Relaxed point defects in Ca2BiSbCs2 (P4/nmm)

Each is one defect in a periodic cell, named by the atoms that it adds and removes. Nearby atoms may have rearranged, and its site needn't be the most stable one. Unless it was free, the lattice is the bulk crystal's, which may come from another functional.

One Sb vacancy (Bi8Ca16Cs16Sb7, charge +3), relaxed in r2SCAN+rVV10:
47
Lattice="10.8846 0 0 0 10.8846 0 0 0 17.6187" pbc="T T T"
Cs 1.358 1.361 1.339
Cs 6.802 1.36 1.258
Cs 1.359 6.8 1.258
Cs 6.802 6.8 1.329
Sb 4.08 4.078 2.748
Sb 9.525 4.08 2.747
Sb 4.081 9.524 2.747
Sb 9.526 9.525 2.75
Ca 4.098 1.357 4.361
Ca 9.509 1.36 4.362
Ca 1.36 4.094 4.362
Ca 6.803 4.079 4.366
Ca 4.083 6.801 4.364
Ca 9.524 6.801 4.366
Ca 1.363 9.505 4.361
Ca 6.803 9.52 4.364
Bi 1.363 1.355 6.022
Bi 6.804 1.356 6.052
Bi 1.362 6.799 6.052
Bi 6.806 6.798 6.081
Cs 4.082 4.076 7.53
Cs 9.527 4.078 7.527
Cs 4.082 9.522 7.525
Cs 9.528 9.522 7.531
Cs 1.351 1.367 9.822
Cs 6.796 1.363 9.803
Cs 1.355 6.808 9.803
Cs 6.795 6.809 9.919
Bi 4.075 4.081 11.557
Bi 9.523 4.078 11.55
Bi 4.073 9.53 11.551
Bi 9.521 9.527 11.557
Ca 4.36 1.362 13.045
Ca 9.238 1.359 13.045
Ca 1.357 4.364 13.044
Ca 1.355 9.243 13.045
Ca 6.799 4.134 13.319
Ca 4.129 6.803 13.321
Ca 9.469 6.804 13.319
Ca 6.799 9.475 13.321
Sb 6.799 1.362 14.94
Sb 1.358 6.803 14.939
Sb 6.8 6.804 14.963
Cs 4.237 4.235 16.606
Cs 9.361 4.241 16.608
Cs 4.238 9.365 16.608
Cs 9.366 9.363 16.605

One Sb vacancy (Bi8Ca16Cs16Sb7, charge +1), relaxed in r2SCAN+rVV10:
47
Lattice="10.8846 0 0 0 10.8846 0 0 0 17.6187" pbc="T T T"
Cs 1.361 1.357 1.161
Cs 6.802 1.36 1.185
Cs 1.358 6.801 1.185
Cs 6.799 6.803 1.23
Sb 4.079 4.078 2.721
Sb 9.526 4.078 2.723
Sb 4.078 9.525 2.722
Sb 9.525 9.527 2.723
Ca 1.36 4.085 4.35
Ca 6.802 4.078 4.349
Ca 4.078 6.802 4.349
Ca 9.526 6.802 4.349
Ca 6.802 9.526 4.349
Ca 4.085 1.359 4.35
Ca 9.519 1.361 4.351
Ca 1.36 9.519 4.351
Bi 1.361 1.36 6.048
Bi 6.802 1.359 6.067
Bi 1.36 6.802 6.066
Bi 6.802 6.803 6.06
Cs 4.082 4.083 7.588
Cs 9.524 4.082 7.583
Cs 4.084 9.522 7.585
Cs 9.523 9.524 7.589
Cs 1.36 1.36 9.931
Cs 6.799 1.363 9.957
Cs 1.356 6.805 9.957
Cs 6.801 6.803 9.969
Bi 4.065 4.066 11.562
Bi 9.534 4.069 11.552
Bi 4.066 9.536 11.553
Bi 9.536 9.538 11.561
Ca 4.099 1.357 13.229
Ca 9.5 1.362 13.229
Ca 1.355 4.103 13.229
Ca 1.36 9.504 13.23
Ca 6.801 4.088 13.256
Ca 4.085 6.802 13.255
Ca 9.513 6.801 13.256
Ca 6.8 9.516 13.255
Sb 6.799 1.359 14.889
Sb 1.357 6.802 14.889
Sb 6.799 6.801 14.895
Cs 4.181 4.182 16.497
Cs 9.411 4.189 16.506
Cs 4.191 9.41 16.505
Cs 9.419 9.418 16.498

One Sb vacancy (Bi8Ca16Cs16Sb7, charge -1, atomic moments summing to 0.4 μB), relaxed in r2SCAN+rVV10:
47
Lattice="10.8846 0 0 0 10.8846 0 0 0 17.6187" pbc="T T T"
Cs 1.362 1.36 0.992
Cs 6.795 1.359 1.1
Cs 1.36 6.803 1.1
Cs 6.807 6.797 1.156
Sb 4.094 4.087 2.721
Sb 9.517 9.51 2.72
Sb 9.514 4.09 2.756
Sb 4.093 9.511 2.757
Ca 4.081 1.359 4.334
Ca 9.528 1.355 4.332
Ca 1.364 4.076 4.333
Ca 1.36 9.523 4.333
Ca 6.802 4.077 4.367
Ca 4.084 6.797 4.364
Ca 9.527 6.802 4.366
Ca 6.808 9.52 4.363
Bi 1.362 1.357 6.038
Bi 6.806 1.356 6.068
Bi 1.363 6.799 6.068
Bi 6.805 6.799 6.077
Cs 9.53 4.074 7.598
Cs 4.076 9.528 7.594
Cs 4.073 4.071 7.66
Cs 9.533 9.531 7.659
Cs 1.354 1.366 9.965
Cs 6.798 6.803 10.021
Cs 6.8 1.363 10.071
Cs 1.355 6.8 10.071
Bi 9.5 4.104 11.477
Bi 4.099 9.504 11.469
Bi 4.046 4.054 11.576
Bi 9.547 9.554 11.571
Ca 6.798 4.048 13.224
Ca 4.042 6.807 13.222
Ca 9.555 6.805 13.223
Ca 6.797 9.56 13.221
Ca 3.965 1.294 13.322
Ca 9.633 1.427 13.323
Ca 1.289 3.97 13.329
Ca 1.422 9.639 13.318
Sb 6.799 6.804 14.839
Sb 6.8 1.362 14.869
Sb 1.356 6.808 14.87
Cs 4.125 4.13 16.42
Cs 9.473 9.478 16.418
Cs 9.345 4.254 16.509
Cs 4.246 9.354 16.507

One Sb vacancy (Bi8Ca16Cs16Sb7, charge +2, atomic moments summing to 0.2 μB), relaxed in r2SCAN+rVV10:
47
Lattice="10.8846 0 0 0 10.8846 0 0 0 17.6187" pbc="T T T"
Cs 6.802 1.36 1.226
Cs 1.359 6.801 1.226
Cs 1.361 1.358 1.256
Cs 6.801 6.802 1.28
Sb 4.079 4.078 2.733
Sb 9.526 4.077 2.733
Sb 4.078 9.524 2.732
Sb 9.525 9.524 2.733
Ca 4.093 1.358 4.358
Ca 9.513 1.359 4.358
Ca 1.36 4.09 4.358
Ca 6.803 4.076 4.359
Ca 4.078 6.801 4.358
Ca 9.528 6.8 4.358
Ca 1.36 9.51 4.358
Ca 6.802 9.526 4.358
Bi 1.362 1.357 6.032
Bi 6.804 1.357 6.063
Bi 1.361 6.8 6.063
Bi 6.803 6.801 6.067
Cs 4.081 4.08 7.561
Cs 9.526 4.079 7.558
Cs 4.082 9.522 7.558
Cs 9.524 9.523 7.561
Cs 1.357 1.362 9.866
Cs 6.798 1.363 9.881
Cs 1.355 6.805 9.88
Cs 6.8 6.804 9.946
Bi 4.069 4.072 11.559
Bi 9.531 4.072 11.552
Bi 4.068 9.536 11.552
Bi 9.531 9.535 11.559
Ca 4.212 1.361 13.145
Ca 9.385 1.361 13.144
Ca 1.357 4.217 13.144
Ca 1.357 9.391 13.145
Ca 6.8 4.11 13.282
Ca 4.105 6.804 13.282
Ca 9.491 6.803 13.282
Ca 6.8 9.497 13.282
Sb 6.798 1.361 14.903
Sb 1.356 6.803 14.903
Sb 6.798 6.803 14.925
Cs 4.212 4.213 16.552
Cs 9.387 4.216 16.556
Cs 4.217 9.387 16.556
Cs 9.391 9.391 16.552

One Bi vacancy (Bi7Ca16Cs16Sb8, charge +3), relaxed in r2SCAN+rVV10:
47
Lattice="10.8846 0 0 0 10.8846 0 0 0 17.6187" pbc="T T T"
Cs 1.358 1.363 0.99
Cs 6.799 1.363 0.96
Cs 1.359 6.807 0.961
Cs 6.799 6.805 1.065
Sb 4.073 4.075 2.741
Sb 9.533 4.073 2.736
Sb 4.072 9.534 2.737
Sb 9.532 9.532 2.741
Ca 4.358 1.362 4.131
Ca 9.248 1.36 4.13
Ca 1.361 4.358 4.13
Ca 1.36 9.247 4.13
Ca 6.803 4.132 4.391
Ca 4.132 6.804 4.392
Ca 9.474 6.803 4.391
Ca 6.803 9.473 4.392
Bi 6.804 1.359 6.121
Bi 1.362 6.802 6.122
Bi 6.803 6.803 6.128
Cs 4.237 4.231 7.765
Cs 9.366 4.24 7.764
Cs 4.236 9.371 7.768
Cs 9.376 9.369 7.765
Cs 6.804 1.363 10.118
Cs 1.359 6.803 10.118
Cs 1.357 1.364 10.19
Cs 6.803 6.804 10.182
Bi 4.079 4.081 11.569
Bi 9.526 4.08 11.569
Bi 4.078 9.528 11.568
Bi 9.526 9.528 11.568
Ca 4.098 1.361 13.281
Ca 9.514 1.36 13.281
Ca 1.361 4.093 13.281
Ca 6.804 4.08 13.282
Ca 4.085 6.802 13.281
Ca 9.526 6.803 13.282
Ca 1.361 9.509 13.281
Ca 6.805 9.521 13.28
Sb 1.365 1.357 14.855
Sb 6.806 1.357 14.873
Sb 1.364 6.8 14.873
Sb 6.807 6.8 14.899
Cs 4.083 4.08 16.39
Cs 9.526 4.081 16.388
Cs 4.085 9.522 16.385
Cs 9.526 9.523 16.39

One Bi vacancy (Bi7Ca16Cs16Sb8, charge -1), relaxed in r2SCAN+rVV10:
47
Lattice="10.8846 0 0 0 10.8846 0 0 0 17.6187" pbc="T T T"
Cs 1.363 1.353 1.095
Cs 6.79 1.351 1.16
Cs 1.373 6.816 1.162
Cs 6.798 6.806 1.164
Sb 4.088 4.082 2.718
Sb 9.519 4.088 2.691
Sb 4.083 9.521 2.739
Sb 9.526 9.517 2.72
Ca 3.951 1.364 4.348
Ca 9.641 1.374 4.305
Ca 1.349 3.964 4.304
Ca 6.804 4.074 4.315
Ca 4.078 6.8 4.333
Ca 9.533 6.801 4.315
Ca 6.806 9.526 4.331
Ca 1.359 9.655 4.352
Bi 6.807 1.368 6.028
Bi 1.352 6.798 6.03
Bi 6.814 6.792 6.064
Cs 4.148 4.138 7.622
Cs 9.468 9.455 7.624
Cs 9.426 4.182 7.664
Cs 4.186 9.424 7.672
Cs 1.37 1.352 9.997
Cs 6.78 1.356 10.001
Cs 1.368 6.829 10
Cs 6.816 6.79 10.053
Bi 4.099 4.085 11.55
Bi 9.507 4.1 11.553
Bi 4.087 9.52 11.575
Bi 9.522 9.508 11.551
Ca 9.528 1.36 13.249
Ca 1.362 4.078 13.248
Ca 4.079 1.364 13.273
Ca 6.804 4.083 13.286
Ca 4.088 6.8 13.287
Ca 9.523 6.803 13.286
Ca 1.359 9.528 13.273
Ca 6.807 9.519 13.287
Sb 1.359 1.363 14.87
Sb 6.806 1.362 14.894
Sb 1.359 6.8 14.893
Sb 6.809 6.798 14.912
Cs 9.529 4.079 16.445
Cs 4.078 4.079 16.472
Cs 4.07 9.537 16.457
Cs 9.527 9.527 16.47

One Bi vacancy (Bi7Ca16Cs16Sb8, charge +2, atomic moments summing to 0.2 μB), relaxed in r2SCAN+rVV10:
47
Lattice="10.8846 0 0 0 10.8846 0 0 0 17.6187" pbc="T T T"
Cs 1.361 1.361 1.024
Cs 6.801 1.363 1.035
Cs 1.359 6.805 1.035
Cs 6.802 6.803 1.095
Sb 4.068 4.068 2.741
Sb 9.538 4.069 2.736
Sb 4.068 9.539 2.735
Sb 9.538 9.538 2.74
Ca 4.204 1.36 4.232
Ca 9.4 1.361 4.232
Ca 1.36 4.206 4.232
Ca 1.361 9.401 4.232
Ca 6.803 4.105 4.357
Ca 4.104 6.804 4.356
Ca 9.5 6.803 4.356
Ca 6.802 9.502 4.356
Bi 6.802 1.361 6.091
Bi 1.36 6.803 6.091
Bi 6.802 6.803 6.089
Cs 4.207 4.206 7.707
Cs 9.396 4.211 7.711
Cs 4.213 9.393 7.71
Cs 9.401 9.398 7.707
Cs 1.362 1.36 10.123
Cs 6.804 1.362 10.086
Cs 1.36 6.803 10.086
Cs 6.803 6.804 10.133
Bi 4.08 4.079 11.553
Bi 9.528 4.079 11.554
Bi 4.079 9.527 11.553
Bi 9.528 9.527 11.553
Ca 4.093 1.36 13.278
Ca 9.516 1.36 13.278
Ca 1.362 4.091 13.278
Ca 6.804 4.077 13.275
Ca 4.08 6.802 13.274
Ca 9.529 6.803 13.276
Ca 1.362 9.514 13.278
Ca 6.804 9.527 13.274
Sb 1.362 1.36 14.863
Sb 6.805 1.359 14.886
Sb 1.363 6.802 14.886
Sb 6.804 6.802 14.887
Cs 4.083 4.082 16.416
Cs 9.526 4.081 16.414
Cs 4.085 9.522 16.414
Cs 9.524 9.524 16.416

One Ca vacancy (Bi8Ca15Cs16Sb8, charge -2), relaxed in r2SCAN+rVV10:
47
Lattice="10.8846 0 0 0 10.8846 0 0 0 17.6187" pbc="T T T"
Cs 1.349 6.804 1.205
Cs 6.814 6.804 1.205
Cs 1.651 1.363 1.376
Cs 6.516 1.362 1.375
Sb 4.084 4.211 2.599
Sb 4.081 9.395 2.608
Sb 9.524 4.069 2.772
Sb 9.524 9.538 2.765
Ca 1.467 3.985 4.343
Ca 6.698 3.983 4.344
Ca 4.082 6.8 4.292
Ca 9.525 6.805 4.348
Ca 1.462 9.622 4.343
Ca 6.702 9.626 4.344
Ca 9.524 1.358 4.413
Bi 1.377 6.803 6.031
Bi 6.788 6.804 6.029
Bi 1.275 1.359 6.157
Bi 6.894 1.364 6.162
Cs 4.083 3.846 7.399
Cs 4.083 9.76 7.4
Cs 9.529 4.093 7.546
Cs 9.523 9.511 7.543
Cs 1.401 6.807 9.921
Cs 6.759 6.805 9.922
Cs 1.313 1.363 10.003
Cs 6.846 1.363 10.004
Bi 4.082 4.075 11.527
Bi 4.082 9.533 11.523
Bi 9.525 4.084 11.558
Bi 9.524 9.523 11.562
Ca 4.083 6.805 13.242
Ca 4.082 1.359 13.272
Ca 9.525 1.362 13.293
Ca 1.361 4.079 13.271
Ca 6.804 4.081 13.272
Ca 9.524 6.801 13.278
Ca 1.365 9.526 13.273
Ca 6.801 9.526 13.272
Sb 1.367 1.36 14.915
Sb 6.798 1.361 14.914
Sb 1.365 6.802 14.881
Sb 6.801 6.803 14.882
Cs 4.084 4.135 16.442
Cs 4.087 9.466 16.437
Cs 9.528 4.02 16.557
Cs 9.528 9.583 16.559

One Ca vacancy (Bi8Ca15Cs16Sb8, charge -1, atomic moments summing to 0.6 μB), relaxed in r2SCAN+rVV10:
47
Lattice="10.8846 0 0 0 10.8846 0 0 0 17.6187" pbc="T T T"
Cs 1.349 6.81 1.174
Cs 6.816 6.796 1.174
Cs 1.651 1.363 1.317
Cs 6.516 1.361 1.319
Sb 9.517 4.093 2.734
Sb 4.07 4.181 2.661
Sb 4.094 9.427 2.657
Sb 9.532 9.514 2.739
Ca 9.526 1.363 4.261
Ca 6.734 4.031 4.33
Ca 1.412 4.051 4.329
Ca 4.083 6.805 4.335
Ca 1.433 9.575 4.329
Ca 6.75 9.555 4.33
Ca 9.525 6.802 4.351
Bi 6.945 1.348 6.134
Bi 1.223 1.372 6.134
Bi 1.367 6.811 6.061
Bi 6.799 6.795 6.062
Cs 4.079 3.901 7.453
Cs 4.086 9.705 7.451
Cs 9.518 4.155 7.589
Cs 9.533 9.45 7.592
Cs 1.319 1.363 10.041
Cs 6.839 1.361 10.04
Cs 1.394 6.805 9.975
Cs 6.766 6.805 9.975
Bi 4.082 4.07 11.516
Bi 4.082 9.537 11.519
Bi 9.524 4.08 11.559
Bi 9.524 9.527 11.555
Ca 4.083 6.801 13.237
Ca 4.081 1.362 13.274
Ca 9.525 1.359 13.295
Ca 1.365 4.079 13.272
Ca 6.799 4.081 13.272
Ca 9.524 6.805 13.278
Ca 1.362 9.527 13.272
Ca 6.803 9.526 13.272
Sb 1.37 1.361 14.916
Sb 6.794 1.361 14.914
Sb 1.369 6.802 14.88
Sb 6.798 6.803 14.882
Cs 4.083 4.135 16.443
Cs 4.086 9.467 16.447
Cs 9.527 4.024 16.518
Cs 9.527 9.58 16.513

One interstitial Sb atom (Bi8Ca16Cs16Sb9, charge +1), relaxed in r2SCAN+rVV10:
49
Lattice="10.8846 0 0 0 10.8846 0 0 0 17.6187" pbc="T T T"
Cs 1.255 1.389 1.08
Cs 6.864 1.382 1.085
Cs 1.342 6.957 1.122
Cs 6.794 6.964 1.12
Sb 4.065 9.564 2.515
Sb 4.068 4.281 2.62
Sb 9.51 4.104 2.821
Sb 9.509 9.629 2.864
Ca 4.063 1.463 3.894
Ca 1.406 4.297 4.245
Ca 6.727 4.287 4.244
Ca 9.504 1.391 4.331
Ca 4.064 6.954 4.343
Ca 9.514 6.907 4.387
Ca 1.517 9.622 4.444
Ca 6.617 9.618 4.446
Bi 1.473 1.617 6.014
Bi 6.64 1.6 6.019
Bi 1.333 6.878 6.109
Bi 6.81 6.866 6.092
Sb 4.047 0.316 6.847
Cs 4.062 4.151 7.67
Cs 9.51 4.203 7.66
Cs 9.518 9.534 7.663
Cs 4.082 8.058 8.374
Cs 1.536 1.274 10.017
Cs 6.593 1.274 10.011
Cs 1.144 6.73 10.205
Cs 7.009 6.72 10.215
Bi 4.069 4.123 11.567
Bi 9.515 4.076 11.566
Bi 9.511 9.509 11.565
Bi 4.069 9.55 11.764
Ca 9.513 1.365 13.234
Ca 1.341 4.075 13.301
Ca 6.799 4.077 13.297
Ca 4.07 6.802 13.342
Ca 1.323 9.537 13.333
Ca 6.817 9.531 13.335
Ca 4.066 1.41 13.356
Ca 9.509 6.799 13.355
Sb 1.314 1.382 14.916
Sb 6.824 1.382 14.909
Sb 1.329 6.796 14.927
Sb 6.807 6.791 14.933
Cs 4.065 9.557 16.334
Cs 4.07 4.117 16.439
Cs 9.505 4.108 16.498
Cs 9.512 9.557 16.495

One interstitial Sb atom (Bi8Ca16Cs16Sb9, charge +3), loosely relaxed in r2SCAN+rVV10:
49
Lattice="10.8846 0 0 0 10.8846 0 0 0 17.6187" pbc="T T T"
Cs 1.267 1.171 0.977
Cs 6.757 1.249 1.006
Cs 1.266 6.948 0.984
Cs 6.75 6.861 1.009
Sb 9.077 4.052 2.522
Sb 4.083 9.503 2.636
Sb 9.566 9.492 2.805
Sb 3.913 4.05 2.894
Ca 0.907 4.057 3.701
Ca 9.334 1.39 4.22
Ca 9.319 6.711 4.217
Ca 1.421 9.503 4.214
Ca 4.156 1.203 4.309
Ca 4.145 6.906 4.284
Ca 6.807 9.489 4.345
Ca 6.676 4.045 4.509
Sb 3.212 4.067 5.787
Bi 1.348 1.615 5.886
Bi 1.329 6.52 5.864
Bi 6.788 1.267 6.12
Bi 6.754 6.813 6.122
Cs 9.648 4.058 7.688
Cs 4.117 9.493 7.747
Cs 9.492 9.48 7.691
Cs 5.569 4.054 8.453
Cs 1.467 1.454 10.067
Cs 1.474 6.725 10.066
Cs 6.931 1.118 10.24
Cs 6.906 7.036 10.23
Bi 9.506 4.098 11.506
Bi 4.118 9.541 11.574
Bi 9.58 9.535 11.555
Bi 4.05 4.103 11.734
Ca 4.1 1.359 13.31
Ca 9.561 1.383 13.265
Ca 1.317 4.099 13.322
Ca 6.827 4.099 13.285
Ca 4.099 6.84 13.319
Ca 9.56 6.81 13.265
Ca 1.392 9.541 13.252
Ca 6.838 9.539 13.325
Sb 1.369 1.361 14.886
Sb 6.841 1.373 14.88
Sb 1.367 6.837 14.89
Sb 6.842 6.821 14.884
Cs 9.508 4.09 16.345
Cs 4.074 4.087 16.394
Cs 4.097 9.538 16.352
Cs 9.515 9.531 16.389

One interstitial Sb atom (Bi8Ca16Cs16Sb9, charge -1), relaxed in r2SCAN+rVV10:
49
Lattice="10.8846 0 0 0 10.8846 0 0 0 17.6187" pbc="T T T"
Cs 2.801 1.492 0.571
Cs 6.797 6.779 1.222
Cs 1.115 7.076 1.236
Cs 6.969 1.269 1.274
Sb 10.759 0.237 1.64
Sb 4.078 4.192 2.763
Sb 4.138 9.557 2.782
Sb 9.394 4.289 2.887
Sb 9.137 9.283 2.97
Ca 1.273 9.728 4.148
Ca 9.544 1.442 4.252
Ca 1.304 4.093 4.287
Ca 4.004 1.434 4.401
Ca 6.731 4.17 4.45
Ca 4.029 6.878 4.392
Ca 6.615 9.592 4.639
Ca 9.46 6.786 4.664
Bi 6.752 1.472 6.136
Bi 1.359 6.891 6.077
Bi 1.312 1.429 6.182
Bi 6.684 6.848 6.249
Cs 9.506 4.038 7.623
Cs 3.986 4.14 7.631
Cs 3.907 9.564 7.637
Cs 9.545 9.638 7.611
Cs 6.78 1.335 10.005
Cs 1.315 6.765 9.99
Cs 1.374 1.352 10.087
Cs 6.843 6.783 10.057
Bi 4.125 4.048 11.548
Bi 9.531 4.059 11.548
Bi 4.115 9.493 11.525
Bi 9.53 9.464 11.57
Ca 9.512 1.332 13.243
Ca 4.108 6.772 13.198
Ca 1.392 9.465 13.228
Ca 4.119 1.328 13.26
Ca 6.844 4.045 13.306
Ca 1.384 4.056 13.257
Ca 9.548 6.738 13.34
Ca 6.816 9.496 13.272
Sb 1.383 1.306 14.716
Sb 6.793 1.321 14.939
Sb 1.416 6.758 14.897
Sb 6.806 6.784 14.881
Cs 9.516 9.442 16.326
Cs 4.243 4.373 16.435
Cs 4.104 9.277 16.46
Cs 9.762 3.58 16.778

One interstitial Sb atom (Bi8Ca16Cs16Sb9, charge -3), relaxed in r2SCAN+rVV10:
49
Lattice="10.8846 0 0 0 10.8846 0 0 0 17.6187" pbc="T T T"
Cs 8.916 1.334 0.259
Cs 1.298 6.738 1.239
Cs 1.698 1.309 1.303
Cs 6.449 6.777 1.348
Sb 5.993 1.29 1.826
Sb 9.476 4.158 2.675
Sb 9.466 9.327 2.676
Sb 3.581 4.275 2.911
Sb 3.578 9.196 2.906
Ca 6.518 3.676 3.826
Ca 6.513 9.795 3.851
Ca 9.142 1.296 4.131
Ca 3.92 1.291 4.171
Ca 9.29 6.741 4.393
Ca 1.062 4.083 4.529
Ca 1.062 9.389 4.524
Ca 3.774 6.741 4.646
Bi 1.067 1.293 6.038
Bi 6.607 6.746 5.975
Bi 6.587 1.299 6.218
Bi 1.005 6.736 6.374
Cs 4.002 3.971 7.441
Cs 9.171 3.996 7.496
Cs 3.987 9.54 7.465
Cs 9.185 9.502 7.49
Cs 1.329 1.408 9.871
Cs 6.748 6.842 9.862
Cs 1.389 6.852 10.044
Cs 6.787 1.396 10.058
Bi 9.569 4.123 11.498
Bi 4.088 4.153 11.51
Bi 4.087 9.549 11.536
Bi 9.572 9.577 11.505
Ca 9.553 6.846 13.128
Ca 4.077 1.412 13.237
Ca 9.573 1.408 13.222
Ca 6.823 4.135 13.202
Ca 6.827 9.559 13.219
Ca 1.409 4.117 13.277
Ca 1.406 9.585 13.298
Ca 4.107 6.845 13.351
Sb 6.848 1.409 14.662
Sb 1.367 6.842 14.815
Sb 1.361 1.413 14.925
Sb 6.864 6.834 14.866
Cs 9.624 4.518 16.439
Cs 9.629 9.052 16.493
Cs 4.496 3.687 16.911
Cs 4.479 9.884 16.865

One interstitial Sb atom (Bi8Ca16Cs16Sb9, charge +2, atomic moments summing to 0.5 μB), loosely relaxed in r2SCAN+rVV10:
49
Lattice="10.8846 0 0 0 10.8846 0 0 0 17.6187" pbc="T T T"
Cs 1.246 1.404 1.067
Cs 6.884 1.401 1.07
Cs 1.335 6.953 1.113
Cs 6.796 6.953 1.113
Sb 4.065 4.313 2.608
Sb 4.065 9.579 2.571
Sb 9.509 4.103 2.832
Sb 9.508 9.635 2.861
Ca 4.064 1.512 3.856
Ca 1.409 4.303 4.241
Ca 6.721 4.296 4.243
Ca 9.509 1.397 4.334
Ca 9.51 6.903 4.393
Ca 4.066 6.953 4.361
Ca 1.471 9.602 4.424
Ca 6.666 9.596 4.421
Bi 1.507 1.598 6.018
Bi 6.607 1.579 6.022
Bi 1.333 6.879 6.112
Bi 6.806 6.869 6.102
Sb 4.049 0.237 6.787
Cs 4.071 4.136 7.671
Cs 9.518 4.204 7.665
Cs 9.514 9.524 7.677
Cs 4.079 7.983 8.4
Cs 1.484 1.307 10.043
Cs 6.654 1.305 10.04
Cs 1.112 6.713 10.214
Cs 7.036 6.703 10.213
Bi 4.069 4.125 11.546
Bi 9.514 4.073 11.572
Bi 9.511 9.512 11.566
Bi 4.068 9.568 11.754
Ca 9.508 1.366 13.25
Ca 1.344 4.082 13.3
Ca 6.794 4.081 13.297
Ca 4.066 6.777 13.323
Ca 1.297 9.539 13.334
Ca 6.841 9.543 13.335
Ca 4.07 1.446 13.356
Ca 9.509 6.8 13.358
Sb 1.322 1.378 14.909
Sb 6.813 1.382 14.907
Sb 1.344 6.81 14.919
Sb 6.788 6.808 14.92
Cs 4.071 4.117 16.435
Cs 4.067 9.561 16.383
Cs 9.503 4.112 16.488
Cs 9.509 9.557 16.498

One interstitial Sb atom (Bi8Ca16Cs16Sb9, charge -2, atomic moments summing to 0.4 μB), loosely relaxed in r2SCAN+rVV10:
49
Lattice="10.8846 0 0 0 10.8846 0 0 0 17.6187" pbc="T T T"
Cs 8.596 1.34 0.371
Cs 1.559 1.336 1.247
Cs 1.286 6.809 1.225
Cs 6.493 6.956 1.27
Sb 5.536 0.851 1.769
Sb 9.42 4.123 2.685
Sb 9.488 9.439 2.726
Sb 3.664 9.349 2.841
Sb 3.652 4.311 2.878
Ca 6.517 3.709 3.882
Ca 6.584 9.754 4.036
Ca 9.29 1.338 4.302
Ca 3.876 1.385 4.294
Ca 9.304 6.784 4.365
Ca 1.098 4.13 4.485
Ca 1.121 9.484 4.526
Ca 3.844 6.822 4.583
Bi 6.635 6.806 5.967
Bi 1.122 1.373 6.109
Bi 6.622 1.365 6.201
Bi 1.068 6.797 6.274
Cs 4.026 4.064 7.499
Cs 9.215 4.085 7.534
Cs 9.239 9.517 7.549
Cs 4.008 9.564 7.549
Cs 1.348 1.39 9.946
Cs 6.768 6.812 9.905
Cs 1.399 6.807 10.034
Cs 6.817 1.375 10.066
Bi 4.107 4.119 11.51
Bi 9.587 4.091 11.501
Bi 4.109 9.503 11.534
Bi 9.584 9.535 11.495
Ca 9.569 6.81 13.147
Ca 4.082 1.377 13.211
Ca 9.589 1.371 13.212
Ca 6.844 4.112 13.209
Ca 6.85 9.503 13.204
Ca 1.423 4.087 13.28
Ca 4.131 6.799 13.342
Ca 1.413 9.544 13.259
Sb 6.849 1.36 14.64
Sb 1.384 6.821 14.84
Sb 1.37 1.367 14.908
Sb 6.889 6.802 14.876
Cs 9.677 4.423 16.405
Cs 9.636 9.142 16.431
Cs 4.251 9.682 16.556
Cs 4.424 3.622 16.827

One interstitial Bi atom (Bi9Ca16Cs16Sb8, charge +1), relaxed in r2SCAN+rVV10:
49
Lattice="10.8846 0 0 0 10.8846 0 0 0 17.6187" pbc="T T T"
Cs 1.278 1.382 1.061
Cs 6.873 1.379 1.063
Cs 1.357 6.941 1.103
Cs 6.809 6.94 1.105
Sb 4.076 9.549 2.495
Sb 4.081 4.259 2.62
Sb 9.525 4.09 2.783
Sb 9.521 9.6 2.823
Ca 4.075 1.437 3.894
Ca 1.41 4.267 4.234
Ca 6.752 4.26 4.234
Ca 9.522 1.371 4.298
Ca 4.081 6.945 4.333
Ca 9.527 6.881 4.36
Ca 1.514 9.597 4.411
Ca 6.647 9.588 4.407
Bi 1.457 1.578 5.995
Bi 6.684 1.558 5.994
Bi 6.827 6.847 6.078
Bi 1.344 6.859 6.092
Bi 4.062 0.195 6.889
Cs 4.081 4.104 7.635
Cs 9.523 4.178 7.637
Cs 9.525 9.546 7.634
Cs 4.096 7.918 8.404
Cs 1.521 1.311 10.015
Cs 6.642 1.311 10.009
Cs 7.074 6.749 10.201
Cs 1.102 6.754 10.191
Bi 4.084 4.165 11.528
Bi 9.528 4.102 11.566
Bi 9.526 9.541 11.559
Bi 4.084 9.585 11.724
Ca 9.528 1.392 13.232
Ca 4.085 1.446 13.321
Ca 1.363 4.112 13.283
Ca 6.806 4.111 13.284
Ca 4.085 6.836 13.313
Ca 1.343 9.565 13.314
Ca 6.825 9.565 13.315
Ca 9.528 6.831 13.356
Sb 1.34 1.413 14.891
Sb 6.83 1.413 14.892
Sb 1.354 6.83 14.91
Sb 6.817 6.828 14.91
Cs 4.084 9.58 16.315
Cs 4.084 4.14 16.423
Cs 9.523 4.122 16.479
Cs 9.526 9.579 16.476

One interstitial Bi atom (Bi9Ca16Cs16Sb8, charge +3), relaxed in r2SCAN+rVV10:
49
Lattice="10.8846 0 0 0 10.8846 0 0 0 17.6187" pbc="T T T"
Cs 1.387 1.376 1.28
Cs 6.828 1.384 1.334
Cs 1.367 6.824 1.334
Cs 6.814 6.809 1.298
Sb 4.093 4.11 2.798
Sb 9.505 4.097 2.81
Sb 4.089 9.543 2.801
Sb 9.506 9.558 2.799
Ca 9.506 6.832 4.331
Ca 4.143 1.385 4.392
Ca 9.523 1.381 4.42
Ca 1.366 4.115 4.38
Ca 6.781 4.089 4.431
Ca 4.064 6.825 4.421
Ca 1.358 9.538 4.382
Ca 6.786 9.56 4.425
Bi 1.414 1.384 6.005
Bi 1.341 6.827 6.1
Bi 6.756 6.827 6.116
Bi 6.851 1.38 6.206
Cs 9.439 4.426 7.447
Cs 9.428 9.213 7.459
Cs 3.977 4.027 7.626
Cs 3.964 9.614 7.635
Cs 10.445 1.391 9.113
Cs 6.592 1.322 10.006
Cs 1.368 6.811 9.953
Cs 6.811 6.77 10.003
Bi 9.563 4.111 11.57
Bi 9.613 9.489 11.574
Bi 2.113 1.295 11.709
Bi 4.072 3.828 11.745
Bi 4.094 9.684 11.794
Ca 9.594 1.356 13.22
Ca 9.538 6.78 13.346
Ca 6.963 4.012 13.429
Ca 1.301 4.189 13.389
Ca 1.316 9.358 13.448
Ca 6.977 9.562 13.433
Ca 4.028 6.77 13.453
Ca 4.473 1.34 13.87
Sb 1.494 1.34 14.747
Sb 6.774 6.789 14.867
Sb 7.16 1.344 15.144
Sb 1.367 6.761 15.07
Cs 9.55 4.142 16.661
Cs 4.18 4.209 16.694
Cs 4.207 9.373 16.683
Cs 9.546 9.442 16.674
